Relaxed structures: Cmcm TaB(010) on Cmmm Ta5B6(010)

1 cell of TaB(010) on 1 of Ta5B6(010), with [001] along [100]; the film is strained by +0.3% and −0.3% in the plane and +0.2% along its normal. The learned potential PET-MAD placed the film on the substrate, for up to three pairs of terminations. DFT then relaxed up to 6 Å on each side of the interface, with the rest of the substrate held and the rest of the film rigid, and the same atoms of each slab alone.

The interface (18 B and 16 Ta atoms), relaxed in r2SCAN+rVV10:
34
Lattice="3.14 0 0 0 3.2814 0 0 0 48" pbc="T T F"
B 0.003 1.637 7.068
Ta 1.573 3.278 7.446
Ta 0.001 1.637 9.347
B 1.57 3.279 10.026
B 0 3.279 11.107
Ta 1.57 1.639 11.825
Ta 0 0 13.629
B 1.57 1.641 14.347
B 0 1.641 15.32
Ta 1.57 0 16.215
B 0 1.641 17.11
B 1.57 1.641 18.083
Ta 0 0 18.802
Ta 1.57 1.641 20.606
B 0 0 21.336
B 1.57 0 22.395
Ta 0 1.641 23.125
Ta 1.57 0 24.933
B 0 1.641 25.663
B 1.571 1.641 26.627
Ta 0.001 0 27.523
B 1.571 1.641 28.424
B 0.001 1.641 29.389
Ta 1.571 0.001 30.115
Ta 0.001 1.641 31.923
B 1.571 0.001 32.653
B 0.001 0.001 33.711
Ta 1.571 1.641 34.44
Ta 0.001 0.001 36.247
B 1.571 1.641 36.967
B 0.001 1.641 38.046
Ta 1.572 0 38.726
Ta 0.005 1.641 40.63
B 1.575 0 41.007

The slab of Cmmm Ta5B6(010) alone (12 B and 10 Ta atoms), relaxed in r2SCAN+rVV10:
22
Lattice="3.14 0 0 0 3.2814 0 0 0 34.56" pbc="T T F"
B 0.003 1.637 6.652
Ta 1.573 3.278 7.03
Ta 0.001 1.637 8.931
B 1.57 3.279 9.61
B 0 3.279 10.691
Ta 1.57 1.639 11.409
Ta 0 0 13.213
B 1.57 1.641 13.931
B 0 1.641 14.904
Ta 1.57 0 15.799
B 0 1.641 16.694
B 1.57 1.641 17.667
Ta 0 0 18.386
Ta 1.57 1.641 20.19
B 0 0 20.92
B 1.57 0 21.979
Ta 0 1.641 22.709
Ta 1.57 0 24.512
B 0 1.641 25.242
B 1.57 1.641 26.204
Ta 0 0 27.173
B 1.57 1.641 27.912

The strained slab of Cmcm TaB(010) alone (6 B and 6 Ta atoms), relaxed in r2SCAN+rVV10:
12
Lattice="3.14 0 0 0 3.2814 0 0 0 25.6" pbc="T T F"
B 0.008 1.644 7.055
Ta 1.578 0.004 7.49
Ta 0.008 1.645 9.407
B 1.578 0.004 10.067
B 0.008 0.004 11.178
Ta 1.578 1.645 11.902
Ta 0.008 0.004 13.706
B 1.577 1.644 14.426
B 0.008 1.644 15.506
Ta 1.578 0.003 16.186
Ta 0.011 1.644 18.09
B 1.581 0.003 18.466

The interface (18 B and 16 Ta atoms), relaxed in r2SCAN+rVV10:
34
Lattice="3.14 0 0 0 3.2814 0 0 0 48" pbc="T T F"
B 0.005 3.28 7.068
Ta 1.575 1.639 7.447
Ta 0.002 3.281 9.345
B 1.571 1.64 10.003
B 0 1.64 11.013
Ta 1.57 0 11.892
B 0 1.641 12.787
B 1.57 1.641 13.76
Ta 0 0 14.479
Ta 1.57 1.641 16.284
B 0 0 17.013
B 1.57 0 18.072
Ta 0 1.641 18.802
Ta 1.57 0 20.606
B 0 1.641 21.325
B 1.57 1.641 22.298
Ta 0 0 23.191
B 1.57 1.641 24.09
B 0 1.641 25.045
Ta 1.57 0 25.782
Ta 0.001 1.641 27.583
B 1.571 0 28.321
B 0.001 0 29.368
Ta 1.571 1.641 30.104
Ta 0.001 0 31.908
B 1.571 1.641 32.648
B 0.001 1.641 33.699
Ta 1.571 0 34.435
Ta 0.001 1.641 36.243
B 1.571 0 36.963
B 0.001 3.281 38.043
Ta 1.572 1.64 38.723
Ta 0.005 3.281 40.627
B 1.575 1.64 41.004

The slab of Cmmm Ta5B6(010) alone (12 B and 10 Ta atoms), relaxed in r2SCAN+rVV10:
22
Lattice="3.14 0 0 0 3.2814 0 0 0 34.56" pbc="T T F"
B 0.005 3.28 6.804
Ta 1.575 1.639 7.183
Ta 0.002 3.281 9.081
B 1.571 1.64 9.739
B 0 1.64 10.749
Ta 1.57 0 11.628
B 0 1.641 12.524
B 1.57 1.641 13.496
Ta 0 0 14.215
Ta 1.57 1.641 16.02
B 0 0 16.749
B 1.57 0 17.808
Ta 0 1.641 18.538
Ta 1.57 0 20.342
B 0 1.641 21.061
B 1.57 1.641 22.034
Ta 0 0 22.925
B 1.57 1.641 23.832
B 0.001 1.641 24.843
Ta 1.571 0 25.505
Ta 0.001 1.641 27.426
B 1.571 0.001 27.85

The interface (18 B and 16 Ta atoms), relaxed in r2SCAN+rVV10:
34
Lattice="3.14 0 0 0 3.2814 0 0 0 48" pbc="T T F"
B 1.571 1.64 6.903
Ta 3.139 3.278 7.644
B 1.568 1.637 8.618
B 3.137 1.639 9.574
Ta 1.569 3.28 10.297
Ta 0 1.641 12.109
B 1.57 0 12.838
B 0 0 13.898
Ta 1.57 1.641 14.627
Ta 0 0 16.432
B 1.57 1.641 17.15
B 0 1.641 18.123
Ta 1.57 0 19.018
B 0 1.641 19.914
B 1.57 1.641 20.887
Ta 0 0 21.605
Ta 1.57 1.641 23.413
B 0 0.001 24.15
B 1.57 0.001 25.196
Ta 0 1.642 25.934
Ta 1.571 0.002 27.736
B 0.001 1.643 28.479
B 1.571 1.643 29.522
Ta 0.001 0.002 30.263
Ta 1.571 1.644 32.07
B 0.001 0.003 32.81
B 1.571 0.003 33.857
Ta 0.001 1.644 34.596
Ta 1.571 0.003 36.405
B 0.001 1.644 37.125
B 1.571 1.643 38.204
Ta 0.002 0.002 38.884
Ta 1.574 1.643 40.788
B 0.004 0.002 41.165

The slab of Cmmm Ta5B6(010) alone (12 B and 10 Ta atoms), relaxed in r2SCAN+rVV10:
22
Lattice="3.14 0 0 0 3.2814 0 0 0 34.56" pbc="T T F"
B 1.571 1.64 6.641
Ta 3.139 3.278 7.382
B 1.568 1.637 8.356
B 3.137 1.639 9.312
Ta 1.569 3.28 10.035
Ta 0 1.641 11.847
B 1.57 0 12.576
B 0 0 13.635
Ta 1.57 1.641 14.365
Ta 0 0 16.17
B 1.57 1.641 16.888
B 0 1.641 17.861
Ta 1.57 0 18.756
B 0 1.641 19.651
B 1.57 1.641 20.624
Ta 0 0 21.343
Ta 1.57 1.641 23.154
B 0 0 23.876
B 1.571 0 24.988
Ta 0.001 1.641 25.639
Ta 1.571 0 27.557
B 0.001 1.641 27.985
